Relaxed point defects in MoSi2N4 (R3m)

Each is one defect in a periodic cell, named by the atoms that it adds and removes. Nearby atoms may have rearranged, and its site needn't be the most stable one. Unless it was free, the lattice is the bulk crystal's, which may come from another functional.

Mo in place of one N atom (Mo13N47Si24, charge -3), loosely relaxed in r2SCAN+rVV10:
84
Lattice="-8.6501 -4.9941 0 -8.6501 4.9941 0 2.8834 -3.3294 -9.9978" pbc="T T T"
Mo -2.88 -5.001 -9.992
Mo -10.098 -2.489 -9.993
Mo -7.207 -2.482 -9.972
Mo -1.426 -2.496 -9.993
Mo 1.429 -2.494 -9.994
Mo -5.769 -0.01 -9.99
Mo -8.651 -0.001 -9.947
N -4.344 -5.853 -8.766
N -7.217 -5.799 -8.766
N -11.562 -3.34 -8.773
N -8.655 -3.315 -8.752
N -5.735 -3.342 -8.754
N -4.295 -0.848 -8.766
N -1.437 -0.803 -8.771
N -5.781 1.659 -8.758
N -2.862 -3.336 -8.75
N 0.002 -3.316 -8.708
N -10.103 -0.841 -8.709
N -7.196 -0.834 -8.702
Si -4.369 -5.854 -7.017
Si -7.208 -5.775 -7.017
Si -11.577 -3.355 -7.023
Si -5.722 -3.355 -7.008
Si -2.838 -3.353 -6.985
Si -8.651 -3.279 -6.987
Si -4.278 -0.856 -7.017
Si -1.44 -0.782 -7.021
Si -5.807 1.641 -6.992
Si 0.003 -3.339 -6.86
Si -10.087 -0.827 -6.858
Si -7.213 -0.827 -6.851
N -8.65 -4.965 -6.518
N -5.766 -4.996 -6.501
N -3.014 -4.999 -6.526
N -10.163 -2.605 -6.521
N -7.141 -2.608 -6.52
N -12.999 -2.513 -6.519
N -4.298 -2.509 -6.512
N -1.498 -2.383 -6.527
N 1.504 -2.384 -6.523
N -5.635 -0.002 -6.527
N -2.881 0.001 -6.507
Mo -8.653 0.002 -5.386
N -10.1 -4.162 -3.51
N -7.213 -4.163 -3.517
N -4.326 -4.16 -3.51
N -14.421 -1.664 -3.52
N -11.545 -1.666 -3.511
N -8.652 -1.656 -3.49
N -5.754 -1.674 -3.503
N -2.882 -1.665 -3.496
N -0.004 -1.655 -3.504
N -10.086 0.834 -3.482
N -7.214 0.826 -3.488
N -4.323 0.827 -3.511
Si -8.656 -4.988 -2.999
Si -12.983 -2.501 -3.008
Si -10.103 -2.497 -3.006
Si -7.202 -2.5 -3.007
Si -4.317 -2.502 -2.983
Si -14.419 0 -3.013
Si -11.538 -0.003 -2.999
Si -5.759 -0.009 -3
Si -2.885 -0.002 -2.989
Si -10.089 2.505 -2.983
Si -7.213 2.503 -3.007
Si -8.652 0.001 -2.896
N -8.668 -5.002 -1.266
N -12.973 -2.495 -1.275
N -10.093 -2.491 -1.272
N -7.211 -2.499 -1.271
N -14.421 0.004 -1.28
N -11.527 0.018 -1.263
N -5.753 -0.006 -1.263
N -2.882 -0.01 -1.252
N -7.209 2.486 -1.272
N -4.316 -2.494 -1.247
N -8.646 0.004 -1.214
N -10.096 2.499 -1.245
Mo -7.224 -4.172 -0.022
Mo -14.416 -1.663 -0.023
Mo -11.536 -1.65 -0.02
Mo -8.647 -1.672 -0.004
Mo -7.187 0.825 0

Mo in place of one N atom (Mo13N47Si24, charge +2, atomic moments summing to 0.9 μB), loosely relaxed in r2SCAN+rVV10:
84
Lattice="-8.6501 -4.9941 0 -8.6501 4.9941 0 2.8834 -3.3294 -9.9978" pbc="T T T"
Mo -7.202 -7.469 -9.988
Mo -4.331 -7.465 -9.992
Mo -11.538 -4.981 -9.978
Mo -8.655 -4.967 -9.98
Mo -2.883 -4.959 -9.978
Mo 0 -4.98 -9.981
Mo -10.097 -2.48 -9.977
Mo -1.441 -2.479 -9.978
Mo -5.769 0.012 -9.978
Mo -7.211 -2.492 -9.945
Mo -4.335 -2.489 -9.949
Mo -5.771 -4.994 -9.797
N -7.265 -5.839 -8.672
N -4.269 -5.829 -8.674
N -11.546 -3.31 -8.73
N -8.671 -3.329 -8.708
N -5.772 -3.3 -8.651
N -2.871 -3.321 -8.708
N 0.009 -3.335 -8.714
N -10.071 -0.798 -8.71
N -7.231 -0.786 -8.694
N -4.334 -0.801 -8.71
N -1.444 -0.817 -8.724
N -5.767 1.688 -8.727
Si -11.547 -3.322 -6.98
Si -8.656 -3.32 -6.967
Si -2.886 -3.31 -6.966
Si 0.001 -3.246 -6.999
Si -10.154 -0.846 -6.997
Si -7.152 -0.848 -6.988
Si -4.315 -0.819 -6.965
Si -1.443 -0.803 -6.972
Si -5.763 1.68 -6.976
Si -7.216 -5.807 -6.929
Si -4.328 -5.82 -6.931
Si -5.759 -3.317 -6.915
N -10.103 -2.48 -6.46
N -1.439 -2.476 -6.453
N -2.882 0.018 -6.46
N -8.658 -4.972 -6.434
N -5.768 -4.986 -6.422
N -12.981 -2.494 -6.449
N -7.218 -2.478 -6.429
N -4.315 -2.477 -6.434
N -11.53 0.021 -6.426
N -5.766 0.016 -6.444
N -7.207 2.502 -6.435
N -8.655 0.027 -6.255
Si -8.654 -0.002 -4.394
N -8.654 -1.677 -3.772
N -10.1 -4.169 -3.493
N -7.207 -4.168 -3.493
N -4.31 -4.189 -3.486
N -14.445 -1.694 -3.481
N -11.57 -1.688 -3.529
N -5.737 -1.689 -3.53
N -2.86 -1.696 -3.48
N -0.003 -1.675 -3.491
N -10.01 0.756 -3.516
N -7.296 0.756 -3.519
N -4.346 0.804 -3.486
Si -10.117 -2.497 -3.077
Si -7.19 -2.495 -3.076
Si -8.653 -4.996 -2.989
Si -13 -2.524 -2.988
Si -4.305 -2.523 -2.986
Si -14.415 -0.02 -2.987
Si -11.526 -0.041 -2.987
Si -5.779 -0.041 -2.989
Si -2.89 -0.021 -2.989
Si -10.066 2.474 -2.964
Si -7.239 2.474 -2.967
Mo -8.655 -0.491 -1.894
N -10.015 -2.333 -1.3
N -7.287 -2.328 -1.299
N -8.651 -4.983 -1.238
N -12.972 -2.483 -1.235
N -4.329 -2.481 -1.233
N -14.421 0.017 -1.24
N -11.514 0.026 -1.245
N -5.79 0.026 -1.245
N -2.879 0.014 -1.239
N -10.088 2.479 -1.229
N -7.218 2.481 -1.232

Mo in place of one N atom (Mo13N47Si24, charge -2, atomic moments summing to 0.9 μB), loosely relaxed in r2SCAN+rVV10:
84
Lattice="-8.6501 -4.9941 0 -8.6501 4.9941 0 2.8834 -3.3294 -9.9978" pbc="T T T"
Mo -2.877 -5.003 -9.991
Mo -7.209 -2.488 -9.967
Mo -4.304 -2.498 -9.989
Mo -1.433 -2.497 -9.992
Mo -8.646 0.002 -9.963
Mo -5.771 -0.007 -9.99
N -7.216 -5.806 -8.767
N -4.343 -5.848 -8.763
N -11.559 -3.341 -8.776
N -8.658 -3.323 -8.754
N -4.301 -0.842 -8.763
N -1.435 -0.807 -8.769
N -5.769 1.663 -8.763
N -5.74 -3.34 -8.747
N -2.865 -3.338 -8.745
N 0.004 -3.319 -8.72
N -10.095 -0.838 -8.722
N -7.201 -0.833 -8.704
Si -7.205 -5.786 -7.021
Si -4.361 -5.846 -7.014
Si -11.567 -3.353 -7.027
Si -8.655 -3.308 -6.994
Si -5.735 -3.348 -7.003
Si -2.849 -3.349 -6.982
Si -4.291 -0.849 -7.014
Si -1.444 -0.792 -7.019
Si -5.782 1.658 -7.004
Si 0 -3.332 -6.901
Si -10.086 -0.828 -6.91
Si -7.206 -0.833 -6.869
N -8.65 -4.98 -6.513
N -5.768 -4.994 -6.5
N -10.15 -2.594 -6.534
N -7.165 -2.591 -6.514
N -12.986 -2.507 -6.516
N -4.308 -2.504 -6.506
N -1.489 -2.4 -6.516
N -11.641 -0.008 -6.517
N -5.661 0.011 -6.526
N -2.884 0.001 -6.508
N -7.146 2.592 -6.537
Mo -8.683 0.012 -5.356
N -10.099 -4.162 -3.511
N -7.212 -4.162 -3.517
N -4.326 -4.16 -3.51
N -14.421 -1.665 -3.518
N -11.543 -1.665 -3.51
N -8.651 -1.653 -3.482
N -5.756 -1.672 -3.502
N -2.881 -1.665 -3.499
N -0.003 -1.659 -3.503
N -10.087 0.834 -3.472
N -7.216 0.824 -3.481
N -4.324 0.828 -3.51
Si -8.654 -4.988 -3.003
Si -12.982 -2.501 -3.008
Si -10.103 -2.5 -3.003
Si -7.199 -2.501 -3.004
Si -4.317 -2.5 -2.987
Si -14.419 0 -3.015
Si -11.543 -0.003 -2.993
Si -5.757 -0.009 -2.996
Si -2.884 -0.001 -2.993
Si -10.091 2.509 -2.979
Si -7.211 2.505 -3.001
Si -8.649 0 -2.878
N -8.661 -5 -1.266
N -12.971 -2.498 -1.271
N -10.091 -2.494 -1.268
N -7.211 -2.494 -1.267
N -14.419 0.001 -1.278
N -11.527 0.016 -1.259
N -5.757 -0.006 -1.257
N -2.883 -0.005 -1.253
N -7.211 2.486 -1.265
N -4.316 -2.494 -1.248
N -8.646 0.006 -1.2
N -10.093 2.493 -1.241
Mo -7.216 -4.167 -0.021
Mo -14.414 -1.667 -0.023
Mo -11.532 -1.652 -0.016
Mo -8.652 -1.671 0
Mo -12.983 0.839 0.001
Mo -1.449 0.831 0
